Relaxed point defects in MgSnN2 (I41/amd)

Each is one defect in a periodic cell, named by the atoms that it adds and removes. Nearby atoms may have rearranged, and its site needn't be the most stable one. Unless it was free, the lattice is the bulk crystal's, which may come from another functional.

Mg in place of one N atom (Mg21N39Sn20, charge +5), loosely relaxed in r2SCAN:
80
Lattice="-8.9187 4.4593 0 -4.4593 -8.9187 0 4.4593 0 8.9757" pbc="T T T"
Mg -4.513 -8.859 0.104
N -6.621 -5.582 1.049
N -2.312 -5.613 1.045
N -6.699 -1.126 1.043
N -1.887 -0.966 1.033
N -7.041 3.478 1.026
Mg -8.896 -5.555 1.124
Mg -4.458 -5.372 1.135
Sn -2.224 -3.373 1.14
Sn -6.651 -3.314 1.123
Mg -8.911 -1.14 1.115
Mg -4.525 -1.109 1.124
Sn -6.739 1.048 1.129
N -8.907 -3.365 1.195
Sn -10.988 -3.3 1.162
N -4.413 -3.263 1.219
N -4.511 1.143 1.21
Sn -2.429 1.173 1.178
N -8.946 0.955 1.267
Mg -0.003 -1.591 1.669
N -2.31 -7.795 3.265
Sn -8.856 -3.35 3.345
N -6.669 -3.34 3.261
N -2.224 -3.331 3.294
N -6.728 1.126 3.268
N -2.177 1.132 3.277
N -8.939 -5.578 3.389
Mg -6.663 -5.565 3.375
N -4.457 -5.598 3.419
Mg -2.268 -5.578 3.369
Sn -4.435 -3.309 3.381
N -8.941 -1.153 3.438
Mg -6.677 -1.126 3.365
N -4.44 -1.095 3.435
Sn -4.541 1.11 3.394
Mg -6.707 3.356 3.434
Sn -0.025 -3.48 3.452
Mg -2.235 -1.095 3.454
Sn -4.479 -7.786 3.555
N -0.016 -1.072 3.561
N -8.938 -3.351 5.404
Mg -2.241 -7.802 5.541
Mg -6.664 -3.349 5.489
N -4.473 -3.347 5.544
N -4.462 1.103 5.508
Sn -4.46 3.325 5.54
Sn -4.464 -5.548 5.645
Sn -0.007 -5.487 5.563
Mg -2.247 -3.328 5.645
N -0.003 -3.328 5.557
Sn -4.472 -1.108 5.622
Mg -6.687 1.122 5.633
N 0.005 1.139 5.643
N -6.672 -5.556 5.67
N -2.24 -5.587 5.718
N -6.704 -1.126 5.686
N -2.229 -1.102 5.729
Sn -0.002 -1.118 5.681
N 2.212 -1.092 5.68
Mg -2.258 1.121 5.653
Mg -8.893 -2.996 7.298
N -4.462 3.231 7.613
N 0.004 -5.472 7.745
Sn -6.731 -5.604 7.818
N -4.489 -5.568 7.838
Mg -4.405 -3.348 7.832
N -4.502 -1.154 7.787
Sn -6.703 -1.086 7.849
N 0.047 -1.072 7.841
Sn 2.247 -1.147 7.821
Mg -4.477 1.092 7.833
Mg -0.1 1.124 7.845
Sn -2.204 -5.538 7.869
Mg 0.012 -3.306 7.862
Sn -2.259 -1.123 7.863
N -2.22 -3.332 7.963
N 2.234 -3.334 7.973
N -2.262 1.113 7.978
N -1.88 -7.807 8.094
N -6.993 -3.359 8.057

Mg in place of one N atom (Mg21N39Sn20, charge -1), loosely relaxed in r2SCAN:
80
Lattice="-8.9187 4.4593 0 -4.4593 -8.9187 0 4.4593 0 8.9757" pbc="T T T"
Mg -5.116 -8.512 0.29
N -2.037 -1.183 1.045
N -6.667 -1.13 1.043
Mg -9.001 -5.501 1.12
Mg -4.475 -5.453 1.147
N -2.264 -5.511 1.058
N -6.725 -5.402 1.083
Sn -11.332 -3.329 1.104
N -9.006 -3.32 1.137
Sn -6.705 -3.296 1.116
Sn -2.208 -3.344 1.124
Mg -8.951 -1.144 1.113
Mg -4.424 -1.104 1.135
Sn -6.659 1.054 1.123
N -6.694 3.246 1.077
N -4.444 -3.284 1.173
N -8.867 0.969 1.182
N -4.504 1.097 1.17
Mg -8.767 2.946 1.438
Sn -2.461 1.385 1.486
Sn -4.496 -7.807 3.328
N -11.1 -3.336 3.346
Sn -8.954 -3.343 3.304
N -6.706 -3.309 3.305
N -2.228 -3.349 3.319
N -6.692 1.079 3.333
N -8.943 -5.569 3.445
Mg -2.255 -5.589 3.357
N -4.484 -5.5 3.44
Sn -0.015 -3.429 3.43
Sn -4.439 -3.325 3.36
N -8.921 -1.108 3.438
Mg -6.689 -1.135 3.388
Mg -2.223 -1.103 3.403
Mg -6.679 3.357 3.411
Mg -6.708 -5.503 3.489
N 0.013 -1.276 3.483
N -4.456 -1.122 3.456
Sn -4.572 1.111 3.5
N -2.463 1.147 3.565
N -8.869 -3.329 5.408
Mg -6.603 -3.329 5.536
N -4.422 -3.335 5.521
N 0.001 1.109 5.54
Mg -2.23 -7.804 5.56
Sn -4.441 -5.58 5.613
Sn -0.01 -5.542 5.585
Mg -2.233 -3.354 5.643
N -0.005 -3.371 5.603
Sn -4.449 -1.124 5.635
Sn -0.001 -1.118 5.607
Sn -4.46 3.345 5.609
N -6.685 -5.566 5.705
N -2.222 -5.556 5.688
N 2.233 -1.152 5.672
N -6.686 -1.097 5.683
N -2.218 -1.123 5.705
Mg -6.707 1.102 5.672
N -4.526 1.128 5.668
Mg -2.242 1.125 5.66
Mg -8.673 -3.197 7.344
N -2.039 -7.837 7.71
N -6.593 -3.332 7.714
N -4.44 -5.602 7.785
N 0.025 -5.588 7.784
N -4.445 -1.12 7.786
N 0.013 -1.104 7.783
Sn 2.185 -1.125 7.822
Mg 0.028 1.114 7.845
N -4.424 3.461 7.811
Sn -6.674 -5.558 7.867
Sn -2.206 -5.646 7.873
Mg -4.454 -3.352 7.852
Mg -0.006 -3.351 7.859
N -2.22 -3.345 7.917
N 2.235 -3.341 7.924
Sn -6.655 -1.116 7.859
Sn -2.228 -1.122 7.851
Mg -4.452 1.104 7.863
N -2.225 1.105 7.919

Mg in place of one N atom (Mg21N39Sn20, charge +2, atomic moments summing to 0.7 μB), loosely relaxed in r2SCAN:
80
Lattice="-8.9187 4.4593 0 -4.4593 -8.9187 0 4.4593 0 8.9757" pbc="T T T"
Mg -4.866 -8.571 0.327
N -11.166 -1.082 1.04
N -6.684 -1.129 1.043
Mg -9.001 -5.523 1.131
N -6.66 -5.545 1.063
Mg -4.439 -5.451 1.138
Sn -11.179 -3.306 1.103
Sn -6.691 -3.323 1.128
Sn -2.208 -3.349 1.14
Mg -8.923 -1.138 1.119
Mg -4.496 -1.123 1.144
N -1.991 -1.018 1.066
Sn -6.689 1.052 1.127
N -6.748 3.299 1.065
N -8.955 -3.342 1.172
N -4.427 -3.287 1.198
N -8.907 0.977 1.226
N -4.534 1.107 1.207
Sn -2.509 1.251 1.289
Mg -8.783 2.917 1.513
Sn -4.498 -7.785 3.301
N -11.142 -3.332 3.297
Sn -8.93 -3.342 3.326
N -6.696 -3.334 3.277
N -2.22 -3.334 3.297
N -6.708 1.103 3.311
N -8.937 -5.574 3.433
Mg -2.245 -5.579 3.352
Mg -6.693 -5.544 3.421
N -4.461 -5.535 3.435
Sn -0.01 -3.425 3.449
Sn -4.439 -3.328 3.37
N -8.923 -1.116 3.448
Mg -6.688 -1.126 3.386
Mg -2.227 -1.101 3.411
N -2.36 1.137 3.376
Mg -6.677 3.365 3.407
N 0.011 -1.184 3.505
N -4.455 -1.108 3.454
Sn -4.555 1.116 3.463
N -8.916 -3.33 5.422
Mg -2.24 -7.79 5.486
Mg -6.603 -3.342 5.531
N -4.433 -3.345 5.527
N 0.006 1.119 5.503
Sn -4.446 -5.578 5.613
Sn 0.005 -5.52 5.586
Mg -2.233 -3.34 5.641
N 0.002 -3.34 5.592
Sn -4.45 -1.115 5.628
Sn 0.003 -1.096 5.629
N -4.49 1.14 5.61
Mg -2.242 1.128 5.627
Sn -4.447 3.352 5.596
N -6.68 -5.568 5.685
N -2.216 -5.587 5.711
N -6.682 -1.094 5.69
N -2.218 -1.109 5.706
N 2.24 -1.078 5.709
Mg -6.693 1.127 5.659
Mg -8.682 -3.153 7.337
N -4.437 -5.607 7.792
N 0.039 -5.565 7.772
N -6.628 -3.336 7.81
Mg -4.445 -3.35 7.84
N -4.448 -1.115 7.779
N 0.031 -1.073 7.805
Mg -0.048 1.126 7.83
N -4.424 3.467 7.777
Sn -6.681 -5.57 7.854
Sn -2.198 -5.58 7.869
Mg 0.013 -3.325 7.859
Sn -6.646 -1.086 7.851
Sn -2.237 -1.115 7.856
Sn 2.219 -1.113 7.851
Mg -4.444 1.116 7.851
N -2.241 1.117 7.939
N -2.212 -3.346 7.956
N 2.255 -3.302 7.962
N -2.022 -7.788 8.118

Mg in place of one N atom (Mg21N39Sn20, charge +4, atomic moments summing to 0.5 μB), loosely relaxed in r2SCAN:
80
Lattice="-8.9187 4.4593 0 -4.4593 -8.9187 0 4.4593 0 8.9757" pbc="T T T"
Mg -4.614 -8.711 0.192
N -2.287 -5.595 1.049
N -6.683 -1.124 1.042
N -1.941 -0.991 1.049
N -6.638 -5.562 1.053
Mg -8.939 -5.547 1.126
Mg -4.453 -5.416 1.148
Sn -2.22 -3.368 1.143
Sn -6.653 -3.316 1.124
Mg -8.903 -1.135 1.118
Mg -4.494 -1.112 1.13
Sn -6.708 1.054 1.132
N -6.901 3.414 1.051
N -8.912 -3.352 1.189
Sn -11.02 -3.297 1.169
N -4.413 -3.278 1.215
N -4.504 1.137 1.212
Sn -2.431 1.201 1.207
N -8.929 0.963 1.253
Mg -8.874 2.885 1.595
N -11.181 -3.333 3.279
Sn -8.866 -3.345 3.336
N -6.669 -3.335 3.266
N -2.219 -3.333 3.298
N -6.711 1.119 3.283
N -2.213 1.138 3.31
Sn -4.473 -7.785 3.45
N -8.926 -5.579 3.41
Mg -6.67 -5.556 3.387
N -4.455 -5.576 3.43
Mg -2.252 -5.569 3.376
Sn -0.011 -3.447 3.445
Sn -4.432 -3.316 3.381
N -8.926 -1.134 3.441
Mg -6.672 -1.119 3.368
N -4.439 -1.095 3.447
Mg -2.226 -1.097 3.432
Sn -4.526 1.115 3.411
Mg -6.686 3.354 3.42
N 0 -1.102 3.528
N -8.922 -3.342 5.399
Mg -2.243 -7.794 5.509
Mg -6.649 -3.342 5.492
N -4.467 -3.346 5.549
N -4.461 1.119 5.541
Sn -4.459 -5.561 5.633
Sn 0 -5.485 5.568
Mg -2.239 -3.327 5.646
N 0.005 -3.321 5.563
Sn -4.461 -1.107 5.626
Mg -6.681 1.128 5.645
Mg -2.242 1.126 5.636
N 0.011 1.133 5.58
Sn -4.453 3.335 5.568
N -2.229 -5.582 5.711
N -6.676 -5.549 5.686
N -6.694 -1.12 5.696
N -2.222 -1.102 5.72
Sn 0.005 -1.099 5.654
N 2.228 -1.085 5.69
Mg -8.864 -3.039 7.288
N 0.014 -5.496 7.749
N -4.453 3.32 7.687
Sn -6.721 -5.586 7.843
N -4.469 -5.576 7.82
Mg -4.414 -3.347 7.84
N -4.486 -1.144 7.787
N 0.044 -1.068 7.822
Sn 2.241 -1.13 7.836
Mg -4.464 1.109 7.842
Mg -0.075 1.13 7.835
Sn -2.203 -5.547 7.866
Mg 0.015 -3.31 7.856
Sn -6.691 -1.086 7.858
Sn -2.245 -1.115 7.862
N -6.924 -3.353 8.038
N -2.215 -3.332 7.957
N 2.244 -3.323 7.97
N -2.251 1.118 7.969
N -1.921 -7.795 8.089

Sn in place of one N atom (Mg20N39Sn21, charge +1), loosely relaxed in r2SCAN:
80
Lattice="-8.9187 4.4593 0 -4.4593 -8.9187 0 4.4593 0 8.9757" pbc="T T T"
Sn -4.492 -7.822 0.932
N -6.709 -5.517 1.05
N -6.695 -1.124 1.041
Mg -8.934 -5.579 1.135
N -2.268 -5.557 1.052
Mg -4.483 -5.253 1.132
Sn -10.889 -3.354 1.139
Sn -6.694 -3.317 1.118
Sn -2.227 -3.346 1.127
Mg -8.893 -1.108 1.126
Mg -4.505 -1.135 1.13
N -2.182 -1.13 1.066
Sn -6.699 1.072 1.123
N -6.692 3.289 1.064
N -8.854 -3.335 1.207
N -4.462 -3.248 1.204
N -8.916 1.01 1.213
N -4.556 1.088 1.212
Sn -2.541 1.131 1.166
Mg -8.889 3.009 1.25
N -11.052 -3.356 3.341
N -2.235 -3.358 3.288
N -6.684 -3.344 3.292
N -6.697 1.095 3.296
N -8.926 -5.589 3.438
Mg -6.691 -5.598 3.373
N -4.477 -5.562 3.416
Mg -2.249 -5.608 3.36
Sn -8.877 -3.358 3.405
Sn -0.007 -3.401 3.409
Sn -4.452 -3.32 3.389
N -8.912 -1.12 3.445
Mg -6.689 -1.124 3.394
Mg -2.247 -1.117 3.397
Sn -4.526 1.1 3.441
N -2.371 1.099 3.363
Mg -6.685 3.342 3.385
Sn -4.492 -7.875 3.511
N -0.001 -1.216 3.495
N -4.477 -1.124 3.472
N -4.434 -3.355 5.53
N -8.884 -3.349 5.499
Mg -2.255 -7.811 5.598
Sn -4.462 -5.565 5.618
Sn -0.005 -5.545 5.589
Mg -6.634 -3.352 5.597
Mg -2.233 -3.358 5.623
N -0.004 -3.368 5.566
Sn 0 -1.169 5.646
Sn -4.467 -1.122 5.636
N -4.502 1.121 5.607
Mg -2.276 1.107 5.626
N -0.032 1.097 5.56
Sn -4.461 3.319 5.595
N -6.698 -5.588 5.694
N -2.24 -5.576 5.681
N -6.688 -1.109 5.69
N -2.236 -1.125 5.697
N 2.237 -1.13 5.703
Mg -6.697 1.107 5.665
Mg -8.868 -3.306 7.453
N -0.004 -5.567 7.744
N -2.348 -7.803 7.828
N -4.469 -5.581 7.784
Mg -4.421 -3.354 7.79
N -6.577 -3.346 7.83
Mg -0.001 -3.322 7.822
N -4.46 -1.128 7.789
Sn -2.239 -1.121 7.848
N -0.009 -1.119 7.79
Mg -4.473 1.083 7.839
Mg -0.051 1.113 7.782
N -4.456 3.417 7.829
Sn -6.689 -5.559 7.863
Sn -2.238 -5.606 7.853
N -2.219 -3.35 7.93
Sn -6.691 -1.142 7.854
Sn 2.232 -1.072 7.869
N -2.259 1.113 7.935
N 2.229 -3.337 7.953

Sn in place of one N atom (Mg20N39Sn21, charge +3), loosely relaxed in r2SCAN:
80
Lattice="-8.9187 4.4593 0 -4.4593 -8.9187 0 4.4593 0 8.9757" pbc="T T T"
Sn -4.683 -7.876 0.576
N -11.145 -1.101 1.031
N -6.697 -1.127 1.043
Mg -8.965 -5.576 1.127
N -6.597 -5.635 1.07
Sn -10.943 -3.307 1.055
Sn -6.662 -3.332 1.121
Sn -2.226 -3.341 1.131
Mg -4.521 -1.151 1.129
Mg -8.893 -1.104 1.115
N -2.225 -1.126 1.086
Sn -6.738 1.077 1.129
N -6.747 3.376 1.054
Mg -4.4 -5.31 1.225
N -8.857 -3.369 1.189
N -4.45 -3.281 1.213
N -8.926 1.039 1.221
N -4.608 1.112 1.225
Sn -2.62 1.08 1.34
Mg -8.915 3.041 1.311
N -11.193 -3.341 3.219
Mg -2.238 -5.598 3.345
Sn -8.881 -3.356 3.326
N -6.672 -3.357 3.276
N -2.231 -3.361 3.289
N -6.736 1.119 3.297
Mg -6.711 3.369 3.344
Sn -4.527 -7.83 3.448
N -8.943 -5.586 3.415
Mg -6.689 -5.584 3.399
N -4.467 -5.599 3.426
Sn -0.021 -3.387 3.409
Sn -4.435 -3.313 3.385
N -8.923 -1.127 3.422
Mg -6.696 -1.123 3.377
Mg -2.255 -1.127 3.441
N -2.366 1.104 3.424
N -4.478 -1.102 3.48
N -0.017 -1.143 3.475
Sn -4.591 1.111 3.487
N -8.933 -3.352 5.386
Mg -2.228 -7.804 5.491
Mg -6.557 -3.354 5.51
N -4.404 -3.368 5.514
Sn -4.432 -5.583 5.628
Mg -2.218 -3.36 5.634
N 0 -3.339 5.559
Sn -8.914 -1.062 5.556
Sn -4.453 -1.12 5.641
Sn 0.007 -1.123 5.642
N -4.517 1.147 5.628
Mg -2.273 1.119 5.646
N 0.011 1.11 5.567
Sn -4.466 3.335 5.574
N -6.696 -5.573 5.694
N -2.216 -5.612 5.7
N -6.679 -1.115 5.676
N -2.225 -1.117 5.713
N 2.243 -1.075 5.718
Mg -6.711 1.128 5.672
Mg -8.597 -3.27 7.258
N 0.042 -5.601 7.716
N -4.419 -5.625 7.804
Mg -4.39 -3.364 7.79
N -6.522 -3.345 7.796
Mg 0.018 -3.321 7.831
Sn -6.652 -1.102 7.835
N -4.442 -1.124 7.783
N 0.018 -1.074 7.797
Mg -0.091 1.117 7.828
Sn -6.672 -5.568 7.858
Sn -2.184 -5.606 7.872
N -2.193 -3.369 7.95
Sn -2.233 -1.119 7.859
Sn 2.244 -1.09 7.882
Mg -4.462 1.094 7.85
N -4.435 3.507 7.861
N 2.244 -3.317 7.955
N -2.267 1.13 7.95
N -2.054 -7.808 8.114

Sn in place of one N atom (Mg20N39Sn21, charge +5), loosely relaxed in r2SCAN:
80
Lattice="-8.9187 4.4593 0 -4.4593 -8.9187 0 4.4593 0 8.9757" pbc="T T T"
Sn -4.818 -8.496 0.341
N -6.644 -5.569 1.048
N -11.209 -1.163 1.034
N -6.698 -1.138 1.045
N -1.998 -0.977 1.049
Mg -9.004 -5.526 1.132
Mg -4.454 -5.421 1.148
Sn -2.219 -3.401 1.146
Sn -10.988 -3.317 1.134
Sn -6.669 -3.326 1.126
Mg -8.904 -1.148 1.125
Mg -4.538 -1.128 1.142
Sn -6.729 1.029 1.131
N -6.785 3.367 1.062
N -8.894 -3.353 1.204
N -4.415 -3.285 1.217
N -8.942 0.954 1.248
N -4.601 1.111 1.247
Sn -2.621 1.286 1.271
Mg -8.783 2.864 1.575
N -2.305 -7.806 3.244
Sn -8.866 -3.35 3.332
N -6.663 -3.347 3.27
N -2.223 -3.337 3.283
N -6.749 1.111 3.298
N -2.211 1.138 3.317
N -8.928 -5.593 3.415
Mg -6.671 -5.557 3.411
N -4.462 -5.606 3.424
Mg -2.259 -5.597 3.367
Sn -4.429 -3.323 3.377
N -8.939 -1.147 3.444
Mg -6.69 -1.13 3.38
Mg -2.23 -1.092 3.424
Mg -6.689 3.358 3.422
Sn -4.479 -7.795 3.514
Sn -0.029 -3.458 3.452
N -4.45 -1.082 3.46
N -0.007 -1.094 3.509
Sn -4.591 1.112 3.465
N -8.943 -3.361 5.383
Mg -2.232 -7.801 5.545
Mg -6.59 -3.353 5.468
N -4.446 -3.36 5.528
Sn -4.447 -5.563 5.639
Sn -0.016 -5.495 5.568
Mg -2.244 -3.336 5.648
N -0.011 -3.329 5.572
Sn -4.455 -1.12 5.633
Sn -0.021 -1.12 5.645
Mg -6.704 1.118 5.648
N 0.009 1.12 5.614
N -4.475 1.152 5.591
Sn -4.457 3.35 5.572
N -6.695 -5.559 5.7
N -2.227 -5.594 5.706
N -6.696 -1.125 5.695
N -2.231 -1.105 5.714
N 2.232 -1.093 5.699
Mg -2.264 1.125 5.658
Mg -8.626 -3.078 7.228
N 0.026 -5.558 7.748
N -4.447 -5.603 7.819
Mg -4.43 -3.354 7.827
Sn 2.157 -1.165 7.821
Sn -6.658 -1.086 7.849
N -4.472 -1.133 7.784
N 0.007 -1.085 7.819
Mg -0.101 1.116 7.813
N -4.449 3.447 7.794
Sn -6.678 -5.594 7.859
Sn -2.203 -5.554 7.858
Mg -0.006 -3.335 7.858
Sn -2.258 -1.128 7.859
Mg -4.464 1.093 7.865
N -6.696 -3.356 7.955
N -2.218 -3.349 7.96
N 2.245 -3.322 7.979
N -2.276 1.117 7.965
N -2.067 -7.806 8.078

Sn in place of one N atom (Mg20N39Sn21, charge -1), loosely relaxed in r2SCAN:
80
Lattice="-8.9187 4.4593 0 -4.4593 -8.9187 0 4.4593 0 8.9757" pbc="T T T"
Sn -4.465 -7.797 1.009
N -2.304 -1.21 1.046
N -6.686 -1.118 1.04
N -6.599 3.257 1.045
Mg -8.918 -5.58 1.117
N -6.779 -5.492 1.052
Sn -10.891 -3.33 1.139
Sn -6.693 -3.327 1.115
Sn -2.228 -3.347 1.114
Mg -4.49 -1.161 1.115
Mg -8.887 -1.073 1.113
N -11.071 -1.028 1.054
Sn -6.681 1.093 1.108
Sn -2.49 1.09 1.141
Mg -4.471 -5.318 1.184
N -8.855 -3.305 1.197
N -4.491 -3.298 1.204
N -8.882 1.069 1.199
N -4.521 1.065 1.188
Mg -8.906 3.091 1.153
N -6.698 -3.331 3.301
N -2.224 -3.345 3.294
N -6.677 1.097 3.292
N -8.921 -5.586 3.435
Mg -6.689 -5.59 3.359
Mg -2.232 -5.581 3.363
Sn 0.002 -3.365 3.39
N -11.016 -3.34 3.359
Sn -8.873 -3.345 3.406
Sn -4.447 -3.313 3.399
N -8.898 -1.097 3.448
Mg -6.687 -1.116 3.386
Mg -2.228 -1.11 3.368
Sn -4.51 1.094 3.415
N -2.375 1.1 3.36
Mg -6.692 3.359 3.352
Sn -4.481 -7.804 3.533
N -4.467 -5.469 3.507
N 0.005 -1.204 3.499
N -4.478 -1.132 3.454
N -8.877 -3.348 5.521
Mg -2.242 -7.806 5.601
Sn -4.455 -5.527 5.635
Sn 0.001 -5.544 5.592
N 0.003 -3.363 5.556
Mg -6.644 -3.342 5.615
N -4.428 -3.309 5.552
Mg -2.222 -3.347 5.615
Sn 0.006 -1.162 5.628
Sn -4.463 -1.115 5.629
N -4.496 1.092 5.574
Mg -2.264 1.11 5.619
N -0.023 1.114 5.57
Sn -4.459 3.302 5.58
N -6.685 -5.581 5.693
N -2.23 -5.566 5.692
N -6.682 -1.11 5.688
N -2.232 -1.117 5.687
N 2.229 -1.129 5.689
Mg -6.695 1.105 5.651
Mg -8.906 -3.352 7.513
N 0.002 -5.558 7.719
N -4.456 3.303 7.705
N -2.335 -7.812 7.809
N -4.455 -5.572 7.775
N -6.572 -3.342 7.828
Mg -4.417 -3.335 7.797
Mg 0.001 -3.335 7.821
N -4.448 -1.111 7.787
Sn -2.231 -1.118 7.841
N -0.011 -1.125 7.769
Mg -4.468 1.092 7.809
Mg -0.035 1.113 7.784
Sn -6.695 -5.554 7.863
Sn -2.217 -5.604 7.869
N 2.221 -3.35 7.921
N -2.216 -3.339 7.919
Sn -6.696 -1.136 7.867
Sn 2.239 -1.098 7.86
N -2.237 1.103 7.91

Sn in place of one N atom (Mg20N39Sn21, charge +2, atomic moments summing to 0.8 μB), loosely relaxed in r2SCAN:
80
Lattice="-8.9187 4.4593 0 -4.4593 -8.9187 0 4.4593 0 8.9757" pbc="T T T"
Sn -4.501 -7.843 0.874
N -6.66 -5.58 1.05
N -11.173 -1.113 1.045
N -6.694 -1.125 1.044
Mg -8.938 -5.579 1.136
Mg -4.453 -5.267 1.146
Sn -10.859 -3.329 1.118
Sn -6.672 -3.319 1.121
Sn -2.229 -3.349 1.134
Mg -8.881 -1.105 1.123
Mg -4.515 -1.14 1.132
N -2.194 -1.111 1.067
Sn -6.719 1.071 1.13
N -6.736 3.344 1.064
N -8.827 -3.355 1.202
N -4.453 -3.258 1.208
N -8.926 1.013 1.22
N -4.587 1.104 1.219
Sn -2.581 1.11 1.183
Mg -8.914 3.007 1.273
N -11.081 -3.352 3.294
N -6.678 -3.353 3.284
N -2.238 -3.36 3.289
N -6.709 1.102 3.297
N -2.367 1.101 3.342
N -8.93 -5.586 3.43
Mg -6.688 -5.599 3.374
N -4.472 -5.572 3.421
Mg -2.247 -5.604 3.365
Sn -8.87 -3.36 3.387
Sn -0.013 -3.4 3.416
Sn -4.45 -3.322 3.395
N -8.915 -1.126 3.44
Mg -6.69 -1.124 3.391
Mg -2.252 -1.12 3.408
Mg -6.697 3.348 3.379
Sn -4.503 -7.866 3.495
N -0.009 -1.206 3.497
N -4.478 -1.12 3.474
Sn -4.543 1.102 3.451
N -8.898 -3.352 5.472
N -4.436 -3.358 5.536
Mg -2.253 -7.81 5.579
Sn -4.459 -5.566 5.623
Sn -0.003 -5.54 5.581
Mg -6.63 -3.353 5.577
Mg -2.231 -3.359 5.627
N -0.004 -3.365 5.567
Sn -0.004 -1.163 5.646
Sn -4.467 -1.123 5.638
N -4.5 1.126 5.608
Mg -2.276 1.109 5.641
N -0.021 1.1 5.562
Sn -4.462 3.319 5.589
N -6.699 -5.584 5.695
N -2.239 -5.591 5.686
N -6.688 -1.115 5.689
N -2.238 -1.12 5.704
N 2.237 -1.114 5.704
Mg -6.701 1.11 5.66
Mg -8.851 -3.296 7.414
N 0.003 -5.57 7.732
N -4.463 -5.588 7.796
Mg -4.409 -3.357 7.788
Mg 0.003 -3.323 7.821
Sn -6.687 -1.13 7.846
N -4.459 -1.13 7.79
N -0.005 -1.11 7.792
Mg -4.473 1.084 7.845
Mg -0.06 1.115 7.793
N -4.46 3.432 7.834
N -2.303 -7.806 7.904
Sn -6.695 -5.562 7.862
Sn -2.224 -5.595 7.853
N -2.211 -3.358 7.942
N -6.584 -3.348 7.859
Sn -2.238 -1.121 7.854
Sn 2.232 -1.092 7.868
N -2.265 1.122 7.948
N 2.231 -3.335 7.96

Sn in place of one N atom (Mg20N39Sn21, charge +4, atomic moments summing to 0.7 μB), loosely relaxed in r2SCAN:
80
Lattice="-8.9187 4.4593 0 -4.4593 -8.9187 0 4.4593 0 8.9757" pbc="T T T"
Sn -4.748 -8.12 0.37
N -11.18 -1.137 1.037
Mg -8.985 -5.555 1.137
N -6.64 -5.612 1.069
Sn -2.234 -3.358 1.143
Sn -10.963 -3.312 1.101
Sn -6.664 -3.339 1.126
Mg -8.899 -1.124 1.131
N -6.699 -1.136 1.051
Mg -4.522 -1.146 1.145
N -2.178 -1.085 1.086
Sn -6.745 1.057 1.14
N -6.77 3.378 1.068
Mg -4.437 -5.392 1.182
N -8.873 -3.362 1.202
N -4.442 -3.305 1.214
N -8.94 1.007 1.233
N -4.624 1.111 1.258
Sn -2.637 1.169 1.322
Mg -8.892 2.982 1.41
N -2.301 -7.806 3.231
Sn -8.875 -3.355 3.326
N -6.666 -3.356 3.276
N -2.232 -3.36 3.294
N -6.754 1.111 3.311
N -8.944 -5.596 3.42
Mg -6.689 -5.577 3.404
N -4.474 -5.614 3.428
Mg -2.252 -5.601 3.354
Sn -0.03 -3.411 3.426
Sn -4.425 -3.329 3.375
N -8.936 -1.135 3.431
Mg -6.699 -1.128 3.381
Mg -2.252 -1.115 3.43
N -2.293 1.116 3.387
Mg -6.712 3.359 3.369
Sn -4.508 -7.822 3.471
N -4.472 -1.095 3.483
N -0.02 -1.13 3.484
Sn -4.605 1.11 3.485
N -8.968 -3.359 5.369
Mg -6.53 -3.361 5.44
Mg -2.236 -7.807 5.523
N -4.417 -3.373 5.517
Sn -4.439 -5.585 5.636
Sn -0.022 -5.511 5.558
Mg -2.232 -3.354 5.644
N -0.011 -3.341 5.571
Sn -4.45 -1.127 5.643
Sn -0.011 -1.122 5.645
N 0.002 1.11 5.587
N -4.502 1.153 5.622
Sn -4.479 3.348 5.573
N -6.715 -5.557 5.707
N -2.226 -5.61 5.711
N -6.696 -1.14 5.695
N -2.231 -1.114 5.719
N 2.234 -1.086 5.727
Mg -6.717 1.123 5.67
Mg -2.272 1.122 5.658
Mg -8.454 -3.178 7.171
N 0.037 -5.629 7.739
N -4.439 -5.617 7.811
Mg -4.397 -3.365 7.816
Mg 0.002 -3.329 7.848
N -4.45 -1.128 7.788
N 0.001 -1.088 7.807
Mg -0.085 1.113 7.831
Sn -6.667 -5.585 7.871
Sn -2.202 -5.597 7.873
N -6.543 -3.348 7.88
Sn -6.64 -1.084 7.853
Sn -2.24 -1.126 7.868
Sn 2.194 -1.117 7.876
Mg -4.463 1.077 7.864
N -4.448 3.56 7.876
N -2.202 -3.372 7.958
N 2.246 -3.32 7.967
N -2.279 1.13 7.965
N -2.156 -7.812 8.125
